Relaxed structures from a DFT study of the asymmetric 67° grain boundary (0 1 -3)/(-3 -2 3) in D023 Al3Zr

They can include metastable forms and reference structures, such as a clean host or a free molecule. Learned potentials proposed many of the starting structures, and made any amorphous part.

A form of the boundary (168 Al and 56 Zr atoms), relaxed in r2SCAN:
224
Lattice="10.6865 0 0.0018 -2.3464 11.8176 -0.0114 4.3885 5.5536 31.1387" pbc="T T T"
Al 4.17 5.909 0
Al 3.403 9.823 0.016
Zr 2.173 1.444 0.472
Zr 1.4 5.375 0.489
Zr 0.621 9.312 0.471
Al 9.929 0.886 0.826
Al 9.147 4.805 0.829
Al 8.365 8.753 0.81
Al 6.298 4.283 1.224
Al 5.526 8.21 1.229
Al 7.111 0.33 1.265
Al 3.424 3.728 1.624
Al 1.882 11.604 1.56
Al 2.667 7.654 1.652
Al -0.234 7.086 2.024
Al 0.558 3.182 2.071
Al -0.972 11.067 2.069
Al 6.867 10.518 2.449
Al 8.407 2.637 2.51
Al 7.662 6.56 2.462
Zr 5.461 2.083 2.756
Zr 4.711 6.012 2.811
Zr 3.918 9.932 2.841
Al 1.125 9.391 3.248
Al 2.641 1.574 3.317
Al 1.922 5.457 3.331
Zr 9.077 8.871 3.717
Zr 10.588 1.004 3.78
Zr 9.833 4.953 3.807
Al 6.18 8.308 4.016
Al 6.909 4.46 4.099
Al 5.326 12.201 4.135
Al 2.159 11.703 4.251
Al 3.894 3.801 4.394
Al 3.306 7.731 4.526
Al 0.439 7.201 4.875
Al 1.169 3.313 5.019
Al -0.465 11.178 5.128
Al 7.412 10.514 5.343
Al 9.077 2.763 5.449
Al 6.346 2.288 5.501
Al 8.242 6.709 5.5
Al 5.465 6.292 5.735
Al 4.79 9.873 5.832
Zr 1.772 9.526 5.998
Zr 3.263 1.662 6.271
Zr 2.493 5.534 6.258
Al 9.572 8.897 6.472
Al 3.27 11.858 6.49
Al 11.094 1.268 6.586
Al 4.815 3.964 6.796
Al 10.252 5.046 6.86
Zr 7.493 4.429 7.139
Zr 6.014 12.317 7.055
Al 3.794 7.941 7.382
Al 0.792 7.352 7.478
Zr 6.852 8.373 7.723
Al 8.445 10.809 7.837
Al 6.054 1.911 8.187
Al 1.335 3.358 8.156
Al 0.5 10.797 8.216
Al 5.262 5.979 8.467
Zr 3.678 10.586 8.813
Al 9.665 8.336 9.039
Al 7.958 13.123 9.09
Zr 3.94 3.612 9.319
Al 8.318 6.045 9.313
Al 1.916 8.473 9.455
Al 6.404 10.688 9.542
Al 0.04 13.066 9.524
Zr 0.58 5.886 9.827
Al 6.816 3.686 10.023
Al 4.875 8.352 9.988
Al 9.594 3.645 10.268
Zr 9.202 10.78 10.456
Al 3.314 6.041 10.568
Al 2.878 13.053 10.565
Al 7.612 8.412 10.759
Al 1.429 10.784 10.957
Zr 5.872 13.075 10.999
Al 1.797 3.678 11.113
Zr 6.06 6.139 11.371
Al 10.602 8.434 11.572
Al 4.28 10.806 11.59
Al 8.626 13.179 11.763
Al 4.695 3.741 11.961
Al 9.046 6.099 11.966
Zr 2.863 8.395 12.115
Al 7.104 10.863 12.299
Zr 0.714 13.293 12.446
Al 7.565 3.78 12.6
Al 1.221 6.145 12.649
Al 5.605 8.507 12.841
Al 10.017 10.891 13.047
Zr 10.5 3.754 13.173
Al 3.703 13.267 13.153
Al 4.093 6.18 13.379
Zr 8.378 8.625 13.536
Al 2.182 10.928 13.672
Al 6.531 13.313 13.77
Al 2.569 3.844 13.93
Al 6.962 6.22 14.063
Al 11.344 8.586 14.223
Zr 5.118 10.901 14.324
Al 9.415 13.355 14.492
Zr 5.355 3.957 14.663
Al 9.816 6.262 14.728
Al 3.496 8.642 14.891
Al 7.891 10.995 15.039
Al 1.568 13.383 15.188
Al 8.302 3.928 15.295
Zr 2.07 6.238 15.388
Al 6.367 8.671 15.572
Zr 10.664 11.104 15.755
Al 4.432 13.415 15.848
Al 11.166 3.959 15.955
Al 4.843 6.347 16.104
Al 9.238 8.701 16.252
Al 2.917 11.081 16.415
Zr 7.378 13.386 16.481
Al 3.319 3.988 16.651
Zr 7.616 6.442 16.819
Al 1.39 8.756 16.92
Al 5.772 11.122 17.08
Al 10.164 13.498 17.213
Al 6.202 4.03 17.373
Al 10.552 6.415 17.471
Zr 4.355 8.717 17.607
Al 8.64 11.162 17.764
Al 9.031 4.076 17.991
Zr 2.234 13.588 17.97
Al 2.717 6.451 18.096
Al 7.129 8.836 18.302
Al 11.513 11.198 18.494
Al 5.169 13.562 18.543
Zr 12.019 4.049 18.697
Al 5.63 6.479 18.844
Zr 9.871 8.947 19.028
Al 3.688 11.244 19.177
Al 8.039 13.602 19.183
Al 4.108 4.164 19.38
Al 8.454 6.537 19.553
Al 2.132 8.908 19.571
Zr 6.674 11.203 19.772
Al 10.937 13.664 20.03
Zr 6.862 4.267 20.144
Al 11.305 6.558 20.186
Al 5.122 8.93 20.384
Al 9.856 4.289 20.578
Al 9.42 11.301 20.575
Zr 3.532 6.562 20.687
Al 3.14 13.697 20.875
Al 5.917 13.656 21.12
Al 7.858 8.99 21.156
Zr 12.154 11.456 21.316
Al 12.694 4.276 21.619
Al 6.33 6.654 21.602
Al 10.817 8.869 21.688
Al 4.416 11.297 21.83
Zr 8.794 13.731 21.824
Al 4.776 4.219 22.053
Al 3.069 9.007 22.104
Zr 9.056 6.756 22.33
Al 7.471 11.363 22.676
Al 12.234 6.545 22.927
Al 11.399 13.984 22.987
Al 6.679 15.431 22.956
Al 4.289 6.533 23.306
Zr 5.882 8.969 23.42
Al 11.942 9.99 23.665
Al 8.94 9.401 23.761
Zr 5.241 12.913 24.004
Zr 6.72 5.025 24.088
Al 2.482 12.296 24.284
Al 7.918 13.379 24.347
Al 1.64 16.074 24.557
Al 9.464 5.485 24.653
Al 3.162 8.446 24.671
Zr 10.24 11.808 24.885
Zr 9.471 15.68 24.872
Zr 10.962 7.816 25.145
Al 7.944 7.469 25.311
Al 7.269 11.05 25.408
Al 4.492 10.633 25.643
Al 6.388 15.054 25.642
Al 3.656 14.579 25.694
Al 5.322 6.828 25.8
Al 13.199 6.164 26.015
Al 11.565 14.029 26.124
Al 12.295 10.141 26.268
Al 9.428 9.611 26.617
Al 8.84 13.542 26.749
Al 10.575 5.64 26.892
Al 7.408 5.141 27.008
Al 5.825 12.882 27.044
Al 6.553 9.034 27.127
Zr 2.901 12.389 27.336
Zr 3.657 8.471 27.426
Zr 2.145 16.339 27.363
Al 10.812 11.886 27.812
Al 10.093 15.768 27.826
Al 11.608 7.952 27.895
Zr 8.816 7.41 28.302
Zr 8.023 11.33 28.332
Zr 7.273 15.26 28.387
Al 4.326 14.705 28.633
Al 5.867 6.824 28.694
Al 5.072 10.783 28.681
Al 13.706 6.276 29.074
Al 12.968 10.256 29.119
Al 12.175 14.16 29.072
Al 10.067 9.688 29.491
Al 9.31 13.614 29.519
Al 10.852 5.739 29.583
Al 7.208 9.133 29.914
Al 6.436 13.06 29.919
Al 5.623 17.012 29.879
Al 4.369 8.589 30.333
Al 3.587 12.537 30.314
Al 2.805 16.456 30.317
Zr 12.112 8.03 30.672
Zr 11.334 11.967 30.654
Zr 10.561 15.899 30.671
Al 9.331 7.519 31.128
